Relaxed structures from a DFT study of Sn on Si's site at the perfect screw dislocation in Si (Fd-3m)

They can include metastable forms and reference structures, such as a clean host or a free molecule. Learned potentials proposed many of the starting structures, and made any amorphous part.

The defect in the dipole's cell (Si575Sn), relaxed in r2SCAN:
576
Lattice="20.3435 -18.8596 1.9249 19.8426 18.8596 -1.9245 0 0 15.3992" pbc="T T T"
Si 28.892 9.819 -0.958
Si 13.286 8.965 -0.686
Si 26.657 9.08 -0.736
Si 24.428 5.959 -0.55
Si 13.28 6.61 -0.623
Si 24.412 13.012 -0.575
Si 17.763 5.877 -0.459
Si 19.981 6.685 -0.45
Si 19.973 9.042 -0.492
Si 15.505 9.772 -0.55
Si 22.193 9.851 -0.536
Si 15.505 12.13 -0.517
Si 22.188 12.208 -0.484
Si 17.723 12.934 -0.443
Si 17.789 3.523 -0.32
Si 17.703 15.289 -0.312
Si 19.913 16.107 -0.291
Si 13.566 -0.453 0.049
Si 15.73 0.364 -0.028
Si 39.066 0.388 0.008
Si 19.853 18.458 -0.045
Si 5.596 0.443 0.081
Si 28.81 0.529 0.274
Si 24.643 -3.501 0.4
Si 13.502 -2.811 0.36
Si 5.487 2.787 0.359
Si 34.528 3.469 0.387
Si 26.877 -2.718 0.527
Si 32.311 2.645 0.506
Si 11.318 -3.701 0.643
Si 7.718 3.51 0.609
Si 11.307 -6.019 0.717
Si 7.711 5.884 0.705
Si 29.149 -6.676 0.843
Si 30.03 6.691 0.842
Si 29.147 -9.039 0.922
Si 30.03 9.044 0.919
Si 9.055 -6.683 1.042
Si 9.928 9.014 0.975
Si 9.927 6.651 1.053
Si 31.363 -5.904 1.188
Si 27.785 3.729 1.238
Si 27.783 6.039 1.168
Si 12.163 9.759 1.195
Si 25.546 9.852 1.238
Si 31.358 -3.529 1.282
Si 14.41 5.845 1.348
Si 25.545 12.217 1.3
Si 6.763 -2.663 1.378
Si 12.203 2.678 1.351
Si 16.632 6.646 1.441
Si 23.32 6.717 1.402
Si 16.627 9.002 1.392
Si 23.316 9.073 1.372
Si 18.847 9.808 1.433
Si 14.382 12.912 1.396
Si 4.545 -3.485 1.5
Si 33.589 -2.805 1.532
Si 25.572 2.975 1.503
Si 14.424 3.487 1.494
Si 21.103 5.907 1.482
Si 18.839 12.163 1.476
Si 21.056 12.971 1.465
Si 10.283 -0.549 1.602
Si 18.912 2.736 1.639
Si 21.122 3.551 1.615
Si 21.029 15.325 1.605
Si 33.489 -0.46 1.807
Si 23.143 -0.459 1.927
Si 2.199 0.418 1.906
Si 12.402 0.354 1.883
Si 18.981 0.386 1.906
Sn 25.468 0.444 1.862
Si 35.709 0.36 1.908
Si 16.775 -0.431 1.956
Si 6.676 -0.338 2.028
Si 19.16 -16.12 2.179
Si 21.37 -15.304 2.202
Si 21.255 -3.571 2.215
Si 16.83 -2.784 2.188
Si 21.349 -12.949 2.333
Si 19.076 -6.714 2.34
Si 14.619 -3.587 2.291
Si 23.459 -2.767 2.264
Si 35.658 2.703 2.263
Si 4.362 3.576 2.285
Si 16.88 -12.224 2.372
Si 23.567 -12.147 2.409
Si 16.87 -9.868 2.423
Si 23.567 -9.789 2.443
Si 19.091 -9.067 2.382
Si 14.633 -5.941 2.42
Si 21.291 -5.917 2.354
Si 14.658 -13.028 2.461
Si 25.792 -6.626 2.518
Si 10.153 -2.773 2.511
Si 12.42 -9.082 2.621
Si 25.787 -8.982 2.581
Si 12.419 -6.736 2.629
Si 28.049 -3.496 2.589
Si 31.154 3.477 2.552
Si 28.032 -5.865 2.705
Si 8.813 2.869 2.656
Si 31.152 5.845 2.691
Si 28.827 0.551 2.822
Si 8.709 0.563 2.931
Si 28.894 9.833 2.899
Si 7.935 -5.865 3.034
Si 11.06 5.849 3.045
Si 32.511 -6.75 3.112
Si 28.903 2.863 3.082
Si 26.663 9.081 3.145
Si 7.946 -3.497 3.154
Si 30.259 -2.774 3.23
Si 11.061 3.483 3.184
Si 13.284 6.635 3.233
Si 26.661 6.725 3.156
Si 13.279 8.997 3.17
Si 24.427 5.966 3.341
Si 15.505 9.781 3.301
Si 22.19 9.844 3.313
Si 15.499 12.137 3.333
Si 24.409 13.001 3.264
Si 17.756 5.87 3.389
Si 19.976 6.679 3.397
Si 19.97 9.036 3.356
Si 22.186 12.2 3.363
Si 17.717 12.942 3.409
Si 34.716 -3.592 3.45
Si 3.395 -2.716 3.482
Si 15.562 2.698 3.476
Si 17.778 3.513 3.527
Si 24.447 3.62 3.46
Si 17.695 15.298 3.542
Si 36.928 -2.785 3.553
Si 22.246 2.769 3.557
Si 19.906 16.11 3.564
Si 3.242 -0.376 3.821
Si 26.875 -0.399 3.849
Si 36.88 -0.432 3.784
Si 15.599 0.356 3.831
Si 39.085 0.386 3.834
Si 19.834 18.46 3.83
Si 13.376 -0.46 3.931
Si 20.065 -0.402 3.881
Si 5.407 0.438 3.899
Si 22.244 0.417 3.859
Si 32.523 0.356 3.856
Si 22.496 -16.092 4.1
Si 18.033 -15.345 4.138
Si 17.946 -3.572 4.13
Si 20.156 -2.757 4.11
Si 30.411 -0.552 4.136
Si 13.488 -2.804 4.209
Si 5.473 2.796 4.21
Si 34.521 3.487 4.249
Si 18.007 -12.989 4.276
Si 24.688 -12.93 4.336
Si 20.227 -12.181 4.268
Si 20.22 -9.824 4.31
Si 15.752 -6.729 4.334
Si 22.436 -6.663 4.303
Si 17.969 -5.928 4.26
Si 24.639 -3.491 4.255
Si 13.539 -12.245 4.433
Si 15.756 -9.086 4.365
Si 22.443 -9.021 4.354
Si 24.66 -5.854 4.4
Si 26.881 -2.713 4.4
Si 32.301 2.679 4.386
Si 26.911 -12.15 4.508
Si 13.538 -9.89 4.5
Si 26.912 -9.795 4.522
Si 11.257 -3.525 4.458
Si 7.658 3.685 4.495
Si 11.266 -5.899 4.554
Si 7.671 6.004 4.571
Si 29.15 -6.687 4.698
Si 30.019 6.651 4.683
Si 29.142 -9.045 4.769
Si 9.932 9.023 4.826
Si 30.019 9.014 4.762
Si 9.05 -6.664 4.902
Si 9.923 6.666 4.897
Si 31.403 -6.024 5.023
Si 27.803 5.886 5.03
Si 31.419 -3.705 5.098
Si 27.812 3.511 5.127
Si 12.161 9.775 5.072
Si 25.53 9.878 5.089
Si 6.772 -2.695 5.198
Si 12.213 2.648 5.229
Si 14.409 5.832 5.196
Si 16.627 9 5.239
Si 23.308 9.084 5.23
Si 25.53 12.23 5.155
Si 4.551 -3.502 5.337
Si 14.432 3.469 5.348
Si 21.094 5.91 5.333
Si 16.631 6.641 5.291
Si 23.305 6.732 5.266
Si 18.849 9.807 5.281
Si 18.844 12.164 5.322
Si 14.384 12.913 5.255
Si 21.063 12.975 5.312
Si 33.603 -2.813 5.381
Si 25.581 2.788 5.369
Si 21.04 15.331 5.45
Si 8.689 0.532 5.451
Si 18.904 2.737 5.485
Si 21.118 3.553 5.46
Si 33.675 -0.455 5.694
Si 6.571 -0.371 5.732
Si 18.941 0.385 5.746
Si 25.696 0.442 5.687
Si 16.759 -0.436 5.767
Si 23.466 -0.377 5.761
Si 2.198 0.416 5.806
Si 35.838 0.361 5.77
Si 12.298 0.323 5.878
Si 19.167 -16.124 6.024
Si 21.378 -15.314 6.048
Si 16.819 -2.787 6.03
Si 14.61 -3.597 6.137
Si 21.287 -3.532 6.067
Si 23.504 -2.719 6.122
Si 35.677 2.701 6.105
Si 4.358 3.574 6.141
Si 21.354 -12.958 6.181
Si 16.884 -12.212 6.225
Si 19.099 -9.051 6.235
Si 19.092 -6.695 6.194
Si 21.312 -5.888 6.205
Si 14.662 -13.015 6.322
Si 23.573 -12.156 6.259
Si 16.878 -9.855 6.276
Si 23.565 -9.801 6.292
Si 14.629 -5.951 6.262
Si 12.407 -9.091 6.443
Si 25.792 -9.02 6.425
Si 12.406 -6.734 6.431
Si 25.786 -6.658 6.364
Si 28.022 -3.53 6.431
Si 8.821 2.754 6.362
Si 31.124 3.479 6.431
Si 10.162 -2.883 6.504
Si 28.016 -5.889 6.561
Si 31.135 5.849 6.55
Si 30.365 -0.584 6.655
Si 28.89 9.814 6.742
Si 10.263 -0.578 6.781
Si 7.917 -5.86 6.894
Si 30.265 -2.891 6.939
Si 11.043 5.843 6.887
Si 32.506 -6.73 7.01
Si 7.915 -3.496 7.033
Si 11.029 3.477 7.006
Si 26.652 6.726 6.956
Si 13.286 8.964 7.013
Si 26.655 9.075 6.965
Si 28.916 2.754 7.073
Si 13.28 6.609 7.076
Si 15.505 9.772 7.149
Si 24.411 13.012 7.126
Si 17.761 5.878 7.242
Si 24.436 5.93 7.165
Si 19.972 9.042 7.209
Si 22.191 9.856 7.169
Si 15.505 12.13 7.182
Si 22.186 12.212 7.219
Si 34.713 -3.593 7.306
Si 3.415 -2.718 7.324
Si 15.579 2.706 7.335
Si 24.449 3.572 7.29
Si 19.979 6.685 7.252
Si 17.723 12.934 7.256
Si 36.922 -2.783 7.414
Si 22.237 2.766 7.4
Si 17.79 3.524 7.381
Si 17.704 15.289 7.387
Si 19.914 16.108 7.408
Si 32.397 0.32 7.561
Si 22.285 0.412 7.634
Si 3.373 -0.375 7.679
Si 20.076 -0.404 7.687
Si 26.663 -0.373 7.723
Si 36.88 -0.433 7.683
Si 15.722 0.364 7.678
Si 39.067 0.388 7.709
Si 19.855 18.459 7.654
Si 13.561 -0.454 7.753
Si 5.597 0.442 7.78
Si 22.49 -16.091 7.962
Si 18.043 -15.338 7.983
Si 17.94 -3.566 7.975
Si 20.151 -2.754 7.954
Si 28.786 0.529 7.981
Si 18.014 -12.984 8.123
Si 20.232 -12.179 8.113
Si 17.964 -5.922 8.108
Si 24.646 -3.507 8.103
Si 13.5 -2.813 8.061
Si 5.487 2.786 8.058
Si 34.526 3.469 8.086
Si 24.69 -12.931 8.196
Si 20.223 -9.824 8.157
Si 15.751 -9.083 8.215
Si 22.444 -9.02 8.201
Si 15.745 -6.726 8.184
Si 22.438 -6.664 8.152
Si 24.661 -5.865 8.247
Si 26.869 -2.701 8.247
Si 32.308 2.646 8.207
Si 13.525 -12.232 8.286
Si 13.523 -9.867 8.347
Si 11.316 -3.703 8.343
Si 7.718 3.508 8.308
Si 26.905 -12.131 8.407
Si 26.91 -9.781 8.4
Si 11.305 -6.022 8.418
Si 7.711 5.882 8.405
Si 29.15 -6.684 8.549
Si 30.014 6.668 8.542
Si 29.148 -9.044 8.625
Si 30.021 9.027 8.618
Si 9.054 -6.687 8.742
Si 9.93 9.007 8.674
Si 9.928 6.646 8.752
Si 31.363 -5.906 8.89
Si 27.751 3.683 8.941
Si 27.762 6.003 8.867
Si 12.164 9.758 8.894
Si 25.545 9.851 8.938
Si 31.357 -3.531 8.986
Si 14.408 5.845 9.048
Si 25.544 12.215 9
Si 6.763 -2.663 9.078
Si 12.202 2.678 9.05
Si 16.63 6.647 9.141
Si 23.323 6.71 9.102
Si 16.625 9.003 9.091
Si 23.317 9.068 9.071
Si 18.845 9.808 9.133
Si 14.383 12.912 9.095
Si 4.544 -3.484 9.2
Si 33.588 -2.804 9.232
Si 25.564 2.795 9.223
Si 14.422 3.487 9.193
Si 21.104 5.904 9.182
Si 18.838 12.164 9.176
Si 21.054 12.976 9.165
Si 10.278 -0.55 9.302
Si 18.915 2.736 9.339
Si 21.127 3.547 9.315
Si 21.028 15.328 9.305
Si 33.479 -0.459 9.507
Si 25.495 0.436 9.542
Si 23.331 -0.383 9.619
Si 2.201 0.419 9.606
Si 12.395 0.354 9.584
Si 18.985 0.385 9.606
Si 35.703 0.36 9.608
Si 16.778 -0.432 9.656
Si 6.675 -0.338 9.728
Si 19.16 -16.12 9.879
Si 21.37 -15.304 9.901
Si 21.278 -3.54 9.912
Si 16.829 -2.785 9.888
Si 21.349 -12.95 10.033
Si 19.088 -6.701 10.04
Si 14.617 -3.59 9.991
Si 23.489 -2.724 9.96
Si 35.658 2.703 9.962
Si 4.362 3.576 9.985
Si 16.881 -12.221 10.071
Si 23.567 -12.147 10.109
Si 16.875 -9.862 10.123
Si 23.566 -9.79 10.142
Si 19.096 -9.057 10.082
Si 14.63 -5.945 10.12
Si 21.306 -5.894 10.052
Si 14.658 -13.027 10.161
Si 25.792 -6.63 10.218
Si 10.151 -2.774 10.21
Si 12.413 -9.092 10.32
Si 25.787 -8.985 10.281
Si 12.415 -6.743 10.329
Si 28.043 -3.501 10.29
Si 31.155 3.479 10.252
Si 28.031 -5.869 10.408
Si 8.813 2.868 10.356
Si 31.152 5.845 10.391
Si 28.808 0.557 10.503
Si 8.708 0.562 10.632
Si 28.893 9.828 10.598
Si 7.934 -5.867 10.734
Si 11.06 5.847 10.746
Si 32.512 -6.751 10.812
Si 28.907 2.864 10.779
Si 26.662 9.075 10.842
Si 7.944 -3.498 10.854
Si 30.252 -2.775 10.931
Si 11.061 3.482 10.885
Si 13.284 6.634 10.933
Si 26.662 6.717 10.853
Si 13.279 8.996 10.87
Si 24.438 5.936 11.025
Si 15.505 9.781 11.001
Si 22.189 9.848 11.007
Si 15.499 12.137 11.032
Si 24.408 13.002 10.963
Si 34.716 -3.592 11.149
Si 24.455 3.58 11.148
Si 17.755 5.87 11.087
Si 19.975 6.678 11.095
Si 19.97 9.035 11.054
Si 22.185 12.203 11.06
Si 17.717 12.942 11.109
Si 3.395 -2.715 11.182
Si 15.561 2.698 11.174
Si 17.777 3.514 11.224
Si 17.696 15.298 11.241
Si 36.928 -2.785 11.252
Si 22.245 2.767 11.262
Si 19.906 16.112 11.264
Si 26.771 -0.345 11.392
Si 3.243 -0.375 11.521
Si 36.882 -0.431 11.479
Si 15.594 0.355 11.525
Si 22.289 0.417 11.534
Si 39.086 0.387 11.532
Si 19.834 18.461 11.529
Si 13.371 -0.46 11.628
Si 20.097 -0.402 11.56
Si 5.407 0.438 11.599
Si 32.504 0.355 11.554
Si 22.496 -16.092 11.8
Si 18.032 -15.344 11.837
Si 17.95 -3.57 11.827
Si 20.161 -2.754 11.807
Si 30.387 -0.55 11.835
Si 24.638 -3.489 11.946
Si 13.486 -2.804 11.908
Si 5.473 2.796 11.91
Si 34.521 3.487 11.948
Si 18.008 -12.988 11.975
Si 24.688 -12.931 12.036
Si 20.228 -12.179 11.967
Si 20.221 -9.822 12.009
Si 15.754 -6.727 12.032
Si 22.439 -6.658 12.002
Si 17.972 -5.925 11.958
Si 13.539 -12.244 12.132
Si 15.757 -9.084 12.063
Si 22.444 -9.017 12.052
Si 24.662 -5.851 12.098
Si 26.859 -2.67 12.066
Si 32.3 2.68 12.086
Si 26.911 -12.151 12.208
Si 13.538 -9.89 12.199
Si 26.912 -9.796 12.222
Si 11.255 -3.527 12.157
Si 7.658 3.686 12.195
Si 11.264 -5.902 12.253
Si 7.671 6.005 12.271
Si 29.154 -6.698 12.392
Si 30.021 6.653 12.383
Si 29.144 -9.053 12.466
Si 9.932 9.023 12.526
Si 30.02 9.016 12.461
Si 9.049 -6.668 12.6
Si 9.924 6.665 12.598
Si 31.403 -6.025 12.722
Si 27.806 5.888 12.73
Si 31.416 -3.705 12.797
Si 27.815 3.513 12.825
Si 12.161 9.776 12.772
Si 25.531 9.877 12.785
Si 6.772 -2.695 12.898
Si 12.213 2.648 12.929
Si 14.409 5.832 12.895
Si 23.307 6.731 12.942
Si 16.627 9 12.939
Si 23.308 9.083 12.916
Si 25.531 12.23 12.852
Si 4.551 -3.501 13.037
Si 14.432 3.47 13.047
Si 21.095 5.909 13.03
Si 16.631 6.641 12.99
Si 18.849 9.807 12.98
Si 18.843 12.164 13.022
Si 14.384 12.913 12.955
Si 21.063 12.975 13.011
Si 33.602 -2.813 13.079
Si 25.583 2.791 13.073
Si 21.04 15.331 13.15
Si 8.69 0.533 13.152
Si 18.902 2.738 13.182
Si 21.115 3.552 13.161
Si 25.695 0.44 13.325
Si 33.676 -0.453 13.383
Si 6.571 -0.371 13.432
Si 18.944 0.385 13.42
Si 16.761 -0.436 13.452
Si 23.465 -0.376 13.463
Si 2.198 0.417 13.505
Si 35.839 0.362 13.463
Si 12.298 0.323 13.577
Si 19.167 -16.124 13.723
Si 21.378 -15.313 13.747
Si 16.819 -2.786 13.726
Si 14.61 -3.596 13.834
Si 21.287 -3.531 13.766
Si 23.504 -2.717 13.817
Si 35.678 2.701 13.803
Si 4.359 3.575 13.841
Si 21.354 -12.958 13.88
Si 16.884 -12.212 13.924
Si 19.099 -9.051 13.934
Si 19.092 -6.695 13.893
Si 21.313 -5.887 13.904
Si 14.663 -13.015 14.021
Si 23.573 -12.155 13.958
Si 16.878 -9.855 13.975
Si 23.566 -9.799 13.991
Si 14.629 -5.95 13.96
Si 12.407 -9.09 14.142
Si 25.793 -9.016 14.124
Si 12.407 -6.733 14.13
Si 25.788 -6.654 14.062
Si 28.019 -3.527 14.102
Si 8.822 2.755 14.062
Si 31.128 3.483 14.131
Si 28.02 -5.887 14.243
Si 10.163 -2.882 14.203
Si 31.139 5.854 14.25
Si 30.388 -0.58 14.355
Si 10.265 -0.577 14.481
Si 7.918 -5.86 14.592
Si 30.261 -2.886 14.636
Si 11.043 5.845 14.588
Si 32.506 -6.729 14.709
Si 7.916 -3.496 14.732
Si 11.03 3.478 14.706
Si 26.655 6.732 14.654
Si 28.921 2.76 14.772
Si 34.713 -3.593 15.004
Si 3.415 -2.718 15.024
Si 15.579 2.706 15.034
Si 24.433 3.615 14.965
Si 36.922 -2.783 15.112
Si 22.234 2.768 15.104
Si 26.748 -0.427 15.283
Si 32.416 0.32 15.257
Si 22.245 0.407 15.315
Si 3.373 -0.375 15.379
Si 20.047 -0.406 15.369
Si 36.879 -0.433 15.379
Si 22.49 -16.09 15.661
Si 18.044 -15.338 15.682
Si 17.937 -3.568 15.673
Si 20.147 -2.758 15.652
Si 18.014 -12.985 15.822
Si 20.232 -12.179 15.812
Si 17.962 -5.924 15.806
Si 24.69 -12.929 15.896
Si 20.223 -9.824 15.856
Si 15.751 -9.083 15.914
Si 22.445 -9.02 15.899
Si 15.743 -6.726 15.883
Si 22.437 -6.664 15.852
Si 24.662 -5.861 15.946
Si 13.528 -12.229 15.985
Si 13.524 -9.865 16.046
Si 26.906 -12.129 16.106
Si 26.91 -9.778 16.099
